Relaxed structures from a DFT study of these cases:
- a Si dangling bond (backed by three C) with N in place of the Si near the interface of SiO2 on the polar faces of 4H-SiC
- a Si dangling bond (backed by three C) near the interface of SiO2 on the polar faces of 4H-SiC

They can include metastable forms and reference structures, such as a clean host or a free molecule. Learned potentials proposed many of the starting structures, and made any amorphous part.

A periodic cell (C91H7NO63Si119, charge -1, net moment 1 μB), relaxed in r2SCAN:
281
Lattice="11.0972 0 0 -0.4268 11.089 0 -0.8096 0.6209 25.9901" pbc="T T T"
C 4.061 4.63 0.498
C 4.934 1.629 0.644
C 3.172 7.619 0.621
C 7.964 1.036 0.731
C 0.974 5.295 0.723
C 6.16 6.857 0.694
C 8.277 9.023 0.693
C 10.853 0.106 0.756
C 1.888 2.376 0.754
C 10.017 3.045 0.779
C 7.036 3.883 0.771
C 9.186 6.061 0.808
C 0.185 8.283 0.796
C 5.307 9.811 0.776
C 2.32 10.554 0.753
Si 3.628 2.893 1.233
Si 2.756 5.847 1.169
Si 6.599 2.169 1.346
Si 5.74 5.123 1.29
Si 7.856 7.315 1.347
Si 4.88 8.08 1.329
Si 1.897 8.812 1.34
Si 7.036 10.315 1.269
Si 1.462 0.655 1.377
Si 0.609 3.573 1.381
Si 8.74 4.311 1.387
Si -0.223 6.579 1.432
Si 9.985 9.493 1.372
Si 4.037 11.037 1.36
Si 9.636 1.359 1.492
C 2.754 5.837 3.12
C 6.598 2.144 3.23
C 3.624 2.892 3.158
C 5.732 5.105 3.188
C 7.88 7.313 3.227
C 4.882 8.066 3.211
C 1.908 8.799 3.226
C 7.039 10.306 3.187
C 4.039 11.03 3.236
C 1.472 0.662 3.255
C 9.606 1.381 3.325
C 0.623 3.602 3.257
C 8.739 4.349 3.257
C -0.218 6.565 3.282
C 10.003 9.514 3.252
Si 5.314 3.38 3.843
Si 2.344 4.119 3.821
Si 4.453 6.335 3.823
Si 6.596 8.565 3.836
Si 6.175 0.422 3.862
Si 3.188 1.172 3.858
Si 0.215 1.889 3.922
Si 8.303 2.625 3.89
Si 10.449 4.837 3.892
Si 7.442 5.588 3.854
Si 1.5 7.066 3.851
Si 9.586 7.798 3.888
Si 3.61 9.3 3.865
Si 0.622 10.02 3.88
Si 8.731 10.744 3.899
C 5.318 3.375 5.74
C 2.348 4.119 5.729
C 7.447 5.59 5.741
C 4.459 6.338 5.723
C 1.497 7.067 5.742
C 6.597 8.56 5.731
C 6.175 0.41 5.752
C 3.189 1.166 5.757
C 0.207 1.89 5.793
C 8.303 2.624 5.767
C 10.448 4.842 5.766
C 9.591 7.801 5.767
C 3.612 9.298 5.756
C 0.626 10.023 5.771
C 8.731 10.747 5.777
Si 1.487 0.661 6.411
Si 9.585 1.388 6.394
Si 6.591 2.131 6.383
Si 3.617 2.887 6.392
Si 0.645 3.623 6.388
Si 8.733 4.355 6.378
Si 5.735 5.106 6.364
Si 2.767 5.838 6.385
Si -0.211 6.572 6.379
Si 7.871 7.321 6.369
Si 4.893 8.062 6.372
Si 1.911 8.791 6.394
Si 10.017 9.523 6.409
Si 7.023 10.271 6.402
Si 4.042 11.02 6.396
C 8.736 4.351 8.247
C 5.732 5.11 8.242
C -0.208 6.575 8.247
C 7.871 7.329 8.239
C 1.486 0.661 8.297
C 9.585 1.384 8.262
C 6.587 2.123 8.26
C 3.617 2.883 8.286
C 0.651 3.623 8.261
C 2.763 5.838 8.274
C 4.899 8.063 8.26
C 1.911 8.79 8.277
C 10.022 9.526 8.289
C 7.025 10.275 8.29
C 4.04 11.017 8.289
Si 6.997 3.856 8.845
Si 9.169 6.108 8.846
Si 7.881 0.916 8.927
Si 4.887 1.651 8.948
Si 1.914 2.394 8.938
Si 10.045 3.102 8.861
Si 4.037 4.609 8.926
Si 1.055 5.345 8.928
Si 6.175 6.829 8.899
Si 3.2 7.563 8.91
Si 0.206 8.286 8.926
Si 8.308 9.039 8.921
Si 5.319 9.783 8.929
Si 2.338 10.511 8.93
Si -0.657 11.256 8.925
C 10.056 3.091 10.715
C 6.983 3.848 10.688
C 9.172 6.111 10.682
C 7.884 0.925 10.833
C 1.911 2.396 10.839
C 4.04 4.616 10.828
C 1.059 5.34 10.825
C 6.179 6.832 10.791
C 3.22 7.569 10.795
C 0.21 8.275 10.811
C 8.312 9.039 10.812
C 5.324 9.79 10.828
C 2.337 10.505 10.819
C -0.66 11.261 10.814
C 4.881 1.656 10.871
Si 8.735 4.353 11.117
Si 1.484 0.653 11.429
Si 5.774 5.096 11.4
Si 7.901 7.288 11.419
Si 1.92 8.758 11.439
Si 10.037 9.52 11.429
Si 9.597 1.422 11.467
Si 6.607 2.169 11.465
Si 3.598 2.914 11.51
Si 0.61 3.62 11.467
Si 2.764 5.871 11.454
Si -0.242 6.545 11.492
Si 4.918 8.067 11.469
Si 7.038 10.278 11.455
Si 4.03 11.002 11.487
C 8.716 4.304 12.835
C 1.503 0.61 13.284
C 5.816 5.09 13.277
C -0.366 6.469 13.314
C 7.902 7.274 13.313
C 1.985 8.613 13.324
C 10.049 9.521 13.297
C 7.046 10.287 13.34
C 9.597 1.441 13.437
C 6.608 2.183 13.4
C 0.562 3.614 13.406
C 2.767 6.056 13.353
C 4.958 8.087 13.407
C 4.031 11.005 13.4
C 3.558 2.982 13.461
Si 10.187 4.801 13.847
Si 7.644 5.434 13.81
Si 8.352 2.869 13.9
Si 4.577 6.342 13.917
N 1.952 7.211 13.918
Si 9.641 7.757 13.886
Si 0.673 9.922 13.925
Si 8.766 10.761 13.942
Si 6.181 0.435 13.966
Si 3.164 1.174 13.967
Si 0.244 1.849 13.992
Si 5.329 3.435 13.973
Si 2.193 4.327 14.028
Si 6.687 8.533 13.973
Si 3.605 9.232 14.044
C 8.712 4.389 15.158
O 9.535 7.936 15.522
O 6.058 0.44 15.584
O 2.96 1.047 15.602
O 5.457 3.659 15.614
O 4.814 6.228 15.551
O 6.985 8.586 15.615
O 0.714 10.172 15.568
O 8.755 10.522 15.581
O 0.421 1.626 15.658
O 1.939 4.525 15.65
O 3.395 9.072 15.679
Si 8.49 9.009 16.142
Si 1.541 0.532 16.219
H 8.688 4.436 16.244
Si 5.154 4.97 16.519
Si 2.338 5.232 17.05
O 2.331 6.842 16.956
Si 6.189 0.746 17.143
H 10.373 1.723 17.074
Si 3.049 8.291 17.066
O 7.412 1.785 17.336
O 3.828 4.699 17.405
O 4.85 1.459 17.736
O 6.25 5.304 17.661
O 8.721 8.981 17.723
O 1.636 0.433 17.83
O 4.488 8.145 17.803
O 9.992 1.544 17.947
O 6.023 10.401 17.867
O 2.088 9.134 18.074
O 1.471 4.684 18.315
Si 8.583 2.16 18.381
O 8.696 3.781 18.537
Si 5.523 9.057 18.629
O 8.907 6.496 18.713
Si 8.349 8.005 18.946
Si 1.455 10.341 18.937
Si 4.51 2.235 19.119
O 6.736 8.078 19.061
O 2.95 2.647 19.222
Si 5.845 5.058 19.247
O 5.443 3.502 19.393
Si 8.661 5.09 19.491
Si 1.858 3.765 19.605
O 0.036 10.02 19.639
H 4.802 5.952 19.737
O 8.149 1.454 19.778
O 4.799 9.566 19.973
O 7.186 5.233 20.144
O 0.501 3.059 20.152
O 2.459 10.689 20.189
O 4.909 1.192 20.284
O 9.01 8.6 20.287
O 9.756 4.895 20.661
Si 4.02 10.786 20.663
Si 10.07 9.697 20.81
O 2.429 4.674 20.858
Si 8.666 1.179 21.275
Si -0.532 3.63 21.274
O 9.246 10.996 21.32
O 9.529 2.485 21.718
O 1.052 6.714 21.746
O -0.244 9.032 22.068
O 7.347 0.951 22.212
Si 1.651 5.26 22.159
O 4.51 10.691 22.211
O 0.406 4.234 22.477
Si 0.191 7.647 22.75
Si 5.619 11.53 23.059
O 9.968 6.798 23.201
O 2.533 5.514 23.496
O 5.225 1.571 23.842
O 1.141 7.924 24.041
O 8.84 4.457 24.096
O 4.1 3.697 24.218
O 9.773 2.03 24.312
O 5.08 5.985 24.306
O 3.937 8.176 24.264
O 6.679 8.24 24.276
O 2.394 10.114 24.332
O 8.708 10.375 24.328
O 6.158 10.643 24.287
O 0.002 11.229 24.33
O 2.622 1.58 24.364
Si 9.596 5.875 24.468
Si 3.675 5.175 24.601
Si 4.074 2.203 24.752
Si 5.322 7.508 24.818
Si 2.443 8.558 24.763
Si 7.314 9.669 24.829
Si 1.502 11.314 24.903
Si 9.636 11.622 24.884
Si 8.805 3.118 25.043
O 7.454 2.134 25.321
O -0.087 5.663 25.28
O 8.552 6.759 25.349
H 0.997 3.008 25.649
H 6.258 4.491 25.666
H -0.643 8.856 25.691
H 4.466 10.444 25.674

A periodic cell (C91H7NO63Si119, charge +2), relaxed in HSE06:
281
Lattice="11.0972 0 0 -0.4268 11.089 0 -0.8096 0.6209 25.9901" pbc="T T T"
C 4.061 4.633 0.511
C 3.171 7.624 0.637
C 7.967 1.045 0.747
C 4.937 1.633 0.663
C 0.973 5.299 0.735
C 6.158 6.862 0.714
C 8.275 9.031 0.714
C 10.855 0.114 0.783
C 1.891 2.381 0.778
C 10.017 3.05 0.807
C 7.036 3.889 0.793
C 9.188 6.067 0.82
C 0.187 8.289 0.82
C 5.309 9.817 0.797
C 2.322 10.56 0.775
Si 3.632 2.898 1.239
Si 2.756 5.851 1.172
Si 5.738 5.128 1.296
Si 4.879 8.085 1.336
Si 1.9 8.819 1.349
Si 7.038 10.327 1.279
Si 1.463 0.661 1.39
Si 6.6 2.175 1.359
Si 0.61 3.578 1.394
Si 8.741 4.318 1.399
Si -0.221 6.584 1.444
Si 7.856 7.321 1.353
Si 9.984 9.5 1.382
Si 4.038 11.043 1.37
Si 9.638 1.364 1.509
C 2.759 5.842 3.135
C 3.628 2.898 3.175
C 5.734 5.111 3.205
C 7.882 7.319 3.244
C 4.885 8.072 3.228
C 1.913 8.805 3.244
C 7.04 10.313 3.204
C 1.476 0.668 3.275
C 9.608 1.388 3.349
C 6.601 2.151 3.252
C 0.626 3.608 3.278
C 8.741 4.357 3.277
C -0.214 6.571 3.303
C 10.006 9.521 3.271
C 4.042 11.037 3.255
Si 5.317 3.388 3.845
Si 2.35 4.125 3.819
Si 4.457 6.341 3.821
Si 1.506 7.071 3.846
Si 6.6 8.572 3.834
Si 6.178 0.43 3.865
Si 3.193 1.18 3.858
Si 0.218 1.894 3.923
Si 8.304 2.633 3.894
Si 10.451 4.842 3.892
Si 7.443 5.595 3.854
Si 9.588 7.804 3.885
Si 3.615 9.308 3.864
Si 0.626 10.026 3.878
Si 8.732 10.75 3.9
C 2.354 4.124 5.742
C 4.466 6.344 5.736
C 6.602 8.566 5.744
C 6.179 0.419 5.767
C 3.195 1.174 5.771
C 0.211 1.894 5.805
C 8.305 2.633 5.783
C 5.323 3.383 5.756
C 10.452 4.848 5.78
C 7.451 5.597 5.757
C 1.505 7.072 5.753
C 9.594 7.808 5.777
C 3.62 9.306 5.769
C 0.632 10.029 5.782
C 8.733 10.755 5.787
Si 1.494 0.668 6.398
Si 9.587 1.395 6.381
Si 6.595 2.14 6.379
Si 3.625 2.894 6.384
Si 0.65 3.625 6.37
Si 8.735 4.362 6.37
Si 5.74 5.111 6.359
Si 2.776 5.842 6.366
Si -0.206 6.578 6.352
Si 7.875 7.328 6.357
Si 4.899 8.068 6.361
Si 1.92 8.799 6.371
Si 10.019 9.533 6.388
Si 7.025 10.279 6.392
Si 4.047 11.029 6.388
C -0.197 6.584 8.247
C 7.88 7.335 8.248
C 1.494 0.668 8.302
C 9.587 1.392 8.262
C 6.592 2.133 8.275
C 3.626 2.89 8.299
C 0.656 3.622 8.262
C 8.743 4.362 8.264
C 5.74 5.116 8.26
C 2.774 5.843 8.284
C 4.907 8.068 8.271
C 1.922 8.797 8.281
C 10.023 9.539 8.286
C 7.028 10.284 8.293
C 4.046 11.025 8.301
Si 10.047 3.104 8.843
Si 7.006 3.862 8.846
Si 9.18 6.116 8.815
Si 7.884 0.923 8.916
Si 4.896 1.657 8.945
Si 1.925 2.398 8.921
Si 4.05 4.611 8.911
Si 1.064 5.339 8.869
Si 6.185 6.835 8.889
Si 3.212 7.569 8.878
Si 0.209 8.308 8.862
Si 8.308 9.052 8.898
Si 5.325 9.791 8.918
Si 2.346 10.521 8.906
Si -0.653 11.272 8.901
C 10.06 3.092 10.71
C 7.002 3.861 10.71
C 9.198 6.127 10.69
C 7.886 0.931 10.834
C 1.923 2.4 10.835
C 1.066 5.33 10.809
C 6.199 6.839 10.797
C 3.222 7.569 10.813
C 0.211 8.302 10.786
C 8.313 9.053 10.8
C 5.326 9.793 10.828
C 2.34 10.507 10.828
C -0.656 11.279 10.798
C 4.887 1.659 10.887
C 4.051 4.621 10.852
Si 8.756 4.357 11.103
Si -0.207 6.571 11.304
Si 1.915 8.771 11.338
Si 1.48 0.665 11.407
Si 0.609 3.594 11.44
Si 5.794 5.11 11.402
Si 2.762 5.857 11.36
Si 7.921 7.311 11.391
Si 10.018 9.56 11.385
Si 7.036 10.29 11.441
Si 9.593 1.425 11.452
Si 6.616 2.174 11.465
Si 3.606 2.906 11.513
Si 4.944 8.073 11.453
Si 4.039 11.001 11.484
C 8.799 4.388 12.833
C 1.503 0.615 13.261
C 5.809 5.117 13.283
C 8.016 7.266 13.287
C 1.834 8.486 13.344
C 10.029 9.576 13.254
C 7.036 10.287 13.333
C 9.59 1.453 13.429
C 6.626 2.203 13.402
C 0.569 3.58 13.382
C 2.558 6.05 13.366
C 0.063 6.648 13.385
C 4.977 8.072 13.395
C 3.996 10.96 13.4
C 3.567 2.98 13.472
N 1.48 7.061 13.489
Si 7.68 5.464 13.818
Si 8.389 2.899 13.888
Si 10.28 4.775 13.877
Si 4.552 6.365 13.929
Si 9.713 7.859 13.872
Si 0.611 9.982 13.899
Si 8.734 10.785 13.944
Si 6.171 0.428 13.98
Si 3.158 1.155 13.978
Si 0.233 1.822 13.992
Si 5.346 3.446 13.987
Si 2.17 4.233 14.04
Si 6.74 8.532 13.964
Si 3.591 9.162 14.044
C 8.772 4.431 15.156
O 4.727 6.199 15.538
O 9.626 7.96 15.491
O 0.71 10.172 15.521
O 6.037 0.442 15.58
O 2.945 1.027 15.597
O 0.426 1.615 15.638
O 5.484 3.682 15.607
O 1.887 4.521 15.625
O 7.054 8.529 15.584
O 3.302 8.96 15.634
O 8.768 10.498 15.562
Si 1.532 0.52 16.233
H 8.772 4.47 16.242
Si 8.534 8.992 16.151
Si 5.121 4.961 16.537
O 2.285 6.806 16.888
H 10.374 1.796 17.117
Si 2.294 5.196 17.062
Si 3.002 8.251 17.094
Si 6.18 0.735 17.158
O 7.421 1.746 17.328
O 3.779 4.655 17.365
O 4.844 1.454 17.726
O 6.195 5.327 17.665
O 8.751 8.927 17.712
O 4.454 8.145 17.781
O 5.998 10.367 17.824
O 1.192 11.474 17.822
O 9.981 1.543 17.956
O 2.024 9.093 18.052
O 1.435 4.657 18.31
Si 8.567 2.151 18.399
O 8.66 3.776 18.498
Si 5.506 9.043 18.625
O 8.891 6.468 18.712
Si 8.34 7.973 18.956
O 6.725 8.062 19.011
Si 1.424 10.302 18.958
Si 4.486 2.221 19.118
O 2.929 2.641 19.193
Si 5.822 5.046 19.267
O 5.42 3.491 19.362
Si 8.647 5.061 19.494
Si 1.838 3.744 19.62
O 0.007 9.994 19.642
O 8.137 1.456 19.788
H 4.772 5.934 19.755
O 4.792 9.556 19.959
O 7.17 5.213 20.138
O 0.49 3.032 20.152
O 2.453 10.641 20.173
O 4.873 1.172 20.268
O 8.985 8.583 20.284
O 9.739 4.845 20.649
Si 4.009 10.765 20.669
O 2.414 4.668 20.844
Si 10.046 9.672 20.827
Si 8.652 1.161 21.288
Si -0.537 3.6 21.286
O 9.217 10.968 21.312
O 9.533 2.451 21.73
O 1.053 6.699 21.76
O -0.259 9.003 22.067
O 7.329 0.94 22.209
Si 1.65 5.245 22.163
O 4.508 10.68 22.204
O 0.408 4.215 22.468
Si 0.195 7.632 22.766
Si 5.611 11.518 23.066
O 9.979 6.784 23.227
O 2.539 5.481 23.495
O 5.212 1.552 23.85
O 1.151 7.925 24.045
O 8.833 4.461 24.134
O 4.132 3.698 24.246
O 9.76 2.033 24.34
O 5.076 5.994 24.325
O 3.939 8.188 24.287
O 6.684 8.239 24.308
O 6.157 10.638 24.292
O 2.619 1.592 24.393
O 2.388 10.123 24.355
O 8.709 10.381 24.361
O 0 11.243 24.358
Si 9.597 5.874 24.495
Si 3.681 5.172 24.605
Si 4.078 2.202 24.764
Si 5.32 7.514 24.832
Si 2.443 8.567 24.772
Si 7.314 9.673 24.844
Si 1.5 11.325 24.92
Si 9.633 11.63 24.906
Si 8.799 3.12 25.069
O -0.092 5.662 25.317
O 7.45 2.14 25.364
O 8.566 6.765 25.382
H 0.999 3.01 25.673
H 6.257 4.496 25.688
H -0.641 8.864 25.716
H 4.471 10.451 25.694

A periodic cell (C91H7NO63Si119, charge +1, net moment 1 μB), relaxed in HSE06:
281
Lattice="11.0972 0 0 -0.4268 11.089 0 -0.8096 0.6209 25.9901" pbc="T T T"
C 4.062 4.633 0.512
C 3.171 7.624 0.637
C 7.967 1.046 0.746
C 4.938 1.633 0.662
C 0.973 5.299 0.734
C 6.158 6.862 0.713
C 8.275 9.031 0.713
C 10.855 0.114 0.782
C 1.891 2.381 0.776
C 10.018 3.051 0.806
C 7.036 3.889 0.792
C 9.188 6.067 0.818
C 0.186 8.29 0.818
C 5.309 9.817 0.795
C 2.322 10.561 0.775
Si 3.632 2.898 1.243
Si 2.756 5.851 1.177
Si 5.739 5.128 1.3
Si 4.879 8.085 1.339
Si 7.038 10.327 1.282
Si 1.464 0.661 1.392
Si 6.601 2.175 1.362
Si 0.611 3.578 1.397
Si 8.741 4.319 1.401
Si -0.222 6.584 1.445
Si 7.857 7.321 1.355
Si 1.9 8.819 1.352
Si 9.984 9.5 1.385
Si 4.038 11.043 1.372
Si 9.637 1.365 1.511
C 2.758 5.842 3.133
C 3.628 2.898 3.173
C 5.734 5.111 3.204
C 7.882 7.319 3.241
C 4.884 8.072 3.226
C 1.913 8.805 3.242
C 7.04 10.313 3.203
C 1.476 0.668 3.273
C 9.608 1.388 3.347
C 6.601 2.151 3.251
C 0.626 3.608 3.276
C 8.741 4.357 3.275
C -0.214 6.571 3.3
C 10.005 9.521 3.269
C 4.042 11.036 3.253
Si 5.317 3.388 3.849
Si 2.349 4.125 3.824
Si 4.456 6.341 3.825
Si 6.6 8.572 3.838
Si 6.178 0.429 3.868
Si 3.192 1.179 3.862
Si 0.218 1.894 3.927
Si 8.305 2.633 3.897
Si 10.451 4.843 3.896
Si 7.443 5.595 3.858
Si 1.506 7.071 3.851
Si 9.588 7.803 3.889
Si 3.615 9.307 3.868
Si 0.625 10.025 3.882
Si 8.732 10.75 3.903
C 2.353 4.124 5.739
C 4.465 6.343 5.734
C 1.505 7.072 5.75
C 6.602 8.566 5.741
C 6.179 0.418 5.765
C 3.194 1.174 5.769
C 0.21 1.894 5.803
C 8.305 2.633 5.782
C 5.322 3.382 5.754
C 10.452 4.848 5.777
C 7.451 5.596 5.755
C 9.594 7.807 5.774
C 3.619 9.305 5.766
C 0.631 10.029 5.779
C 8.733 10.755 5.786
Si 1.493 0.666 6.403
Si 9.587 1.395 6.386
Si 6.594 2.14 6.383
Si 3.623 2.894 6.389
Si 0.65 3.625 6.377
Si 8.736 4.363 6.375
Si 5.739 5.112 6.364
Si 2.774 5.843 6.375
Si -0.206 6.578 6.361
Si 7.876 7.328 6.362
Si 4.898 8.068 6.367
Si 1.919 8.798 6.38
Si 10.02 9.532 6.394
Si 7.025 10.278 6.396
Si 4.046 11.027 6.392
C -0.197 6.583 8.242
C 7.88 7.334 8.246
C 1.493 0.667 8.3
C 9.587 1.392 8.262
C 6.591 2.132 8.272
C 3.625 2.889 8.296
C 0.656 3.623 8.259
C 8.743 4.362 8.262
C 5.74 5.115 8.256
C 2.773 5.842 8.278
C 4.905 8.067 8.267
C 1.921 8.796 8.275
C 10.023 9.538 8.282
C 7.027 10.283 8.292
C 4.045 11.024 8.298
Si 10.049 3.106 8.847
Si 7.006 3.863 8.847
Si 9.183 6.119 8.825
Si 7.884 0.922 8.918
Si 4.894 1.656 8.946
Si 1.923 2.398 8.924
Si 4.046 4.612 8.917
Si 1.064 5.342 8.886
Si 6.184 6.835 8.891
Si 3.208 7.568 8.892
Si 0.211 8.304 8.878
Si 8.31 9.05 8.901
Si 5.323 9.788 8.92
Si 2.344 10.517 8.914
Si -0.653 11.268 8.904
C 10.06 3.093 10.711
C 7.001 3.86 10.707
C 9.2 6.128 10.688
C 7.886 0.929 10.832
C 1.92 2.4 10.834
C 4.049 4.62 10.843
C 1.065 5.332 10.799
C 6.196 6.838 10.795
C 3.218 7.567 10.803
C 0.21 8.299 10.775
C 8.313 9.051 10.8
C 5.324 9.79 10.827
C 2.339 10.506 10.821
C -0.657 11.275 10.799
C 4.887 1.657 10.883
Si 8.756 4.362 11.104
Si 1.483 0.662 11.407
Si 0.611 3.606 11.441
Si 5.787 5.107 11.399
Si 2.759 5.857 11.396
Si -0.205 6.572 11.359
Si 7.921 7.306 11.392
Si 1.91 8.768 11.377
Si 10.027 9.548 11.387
Si 7.035 10.286 11.44
Si 9.595 1.425 11.451
Si 6.616 2.173 11.462
Si 3.606 2.909 11.507
Si 4.93 8.068 11.453
Si 4.033 10.998 11.481
C 8.793 4.385 12.833
C 1.501 0.617 13.263
C 5.803 5.113 13.281
C 2.596 6.019 13.343
C 0.009 6.628 13.341
C 8.004 7.264 13.289
C 1.845 8.531 13.316
C 10.034 9.566 13.259
C 7.035 10.283 13.331
C 9.591 1.451 13.427
C 6.626 2.2 13.398
C 0.569 3.591 13.388
C 4.963 8.067 13.396
C 3.997 10.961 13.398
C 3.568 2.975 13.467
N 1.483 7.059 13.51
Si 7.671 5.459 13.814
Si 8.39 2.9 13.884
Si 10.274 4.796 13.875
Si 4.528 6.354 13.925
Si 9.712 7.839 13.873
Si 0.626 9.972 13.899
Si 8.739 10.779 13.936
Si 6.169 0.425 13.972
Si 3.158 1.157 13.97
Si 0.235 1.831 13.988
Si 5.344 3.443 13.979
Si 2.183 4.245 14.036
Si 6.726 8.525 13.96
Si 3.568 9.161 14.039
C 8.768 4.425 15.152
O 4.742 6.203 15.54
O 9.614 7.958 15.495
O 0.705 10.176 15.528
O 6.041 0.442 15.577
O 2.945 1.032 15.594
O 0.421 1.619 15.64
O 5.478 3.675 15.605
O 1.9 4.507 15.634
O 7.042 8.534 15.584
O 3.318 8.968 15.645
O 8.762 10.502 15.56
Si 8.525 8.994 16.14
Si 1.53 0.523 16.223
H 8.754 4.458 16.238
Si 5.127 4.961 16.527
O 2.291 6.805 16.895
Si 6.179 0.735 17.149
H 10.366 1.768 17.089
Si 2.305 5.195 17.056
Si 3.008 8.252 17.088
O 7.418 1.747 17.333
O 3.792 4.662 17.375
O 4.844 1.456 17.726
O 6.206 5.317 17.66
O 8.741 8.935 17.706
O 4.452 8.14 17.797
O 5.992 10.371 17.83
O 1.198 11.48 17.819
O 9.984 1.55 17.946
O 2.029 9.091 18.057
O 1.446 4.662 18.313
Si 8.572 2.151 18.391
O 8.665 3.776 18.505
Si 5.506 9.044 18.626
O 8.893 6.473 18.714
Si 8.34 7.98 18.947
Si 1.431 10.307 18.948
O 6.727 8.065 19.019
Si 4.491 2.223 19.115
O 2.934 2.641 19.202
Si 5.825 5.045 19.257
O 5.424 3.49 19.369
Si 8.646 5.065 19.491
Si 1.844 3.748 19.618
O 0.015 10.002 19.644
H 4.777 5.935 19.747
O 8.149 1.455 19.785
O 4.8 9.556 19.967
O 7.17 5.216 20.135
O 0.493 3.039 20.153
O 2.458 10.646 20.169
O 4.88 1.174 20.267
O 8.99 8.589 20.277
O 9.738 4.849 20.651
Si 4.012 10.768 20.665
O 2.418 4.667 20.849
Si 10.051 9.675 20.821
Si 8.658 1.163 21.285
Si -0.535 3.604 21.283
O 9.222 10.97 21.316
O 9.537 2.454 21.73
O 1.054 6.699 21.76
O -0.259 9.002 22.064
O 7.332 0.943 22.206
Si 1.651 5.245 22.165
O 4.507 10.688 22.204
O 0.407 4.218 22.469
Si 0.195 7.633 22.765
Si 5.612 11.523 23.063
O 9.979 6.785 23.226
O 2.537 5.482 23.498
O 5.216 1.557 23.85
O 1.151 7.926 24.043
O 8.836 4.46 24.132
O 4.128 3.698 24.245
O 9.761 2.033 24.34
O 5.074 5.995 24.324
O 3.937 8.188 24.286
O 6.682 8.242 24.307
O 6.16 10.64 24.287
O 2.623 1.59 24.391
O 2.386 10.122 24.354
O 8.709 10.382 24.36
O 0.001 11.246 24.357
Si 9.597 5.874 24.495
Si 3.68 5.172 24.609
Si 4.079 2.203 24.766
Si 5.319 7.515 24.835
Si 2.442 8.567 24.775
Si 7.313 9.675 24.846
Si 1.5 11.325 24.922
Si 9.633 11.63 24.908
Si 8.8 3.121 25.071
O -0.091 5.666 25.315
O 7.451 2.141 25.362
O 8.563 6.763 25.378
H 1 3.01 25.672
H 6.257 4.497 25.688
H -0.641 8.865 25.714
H 4.471 10.451 25.692
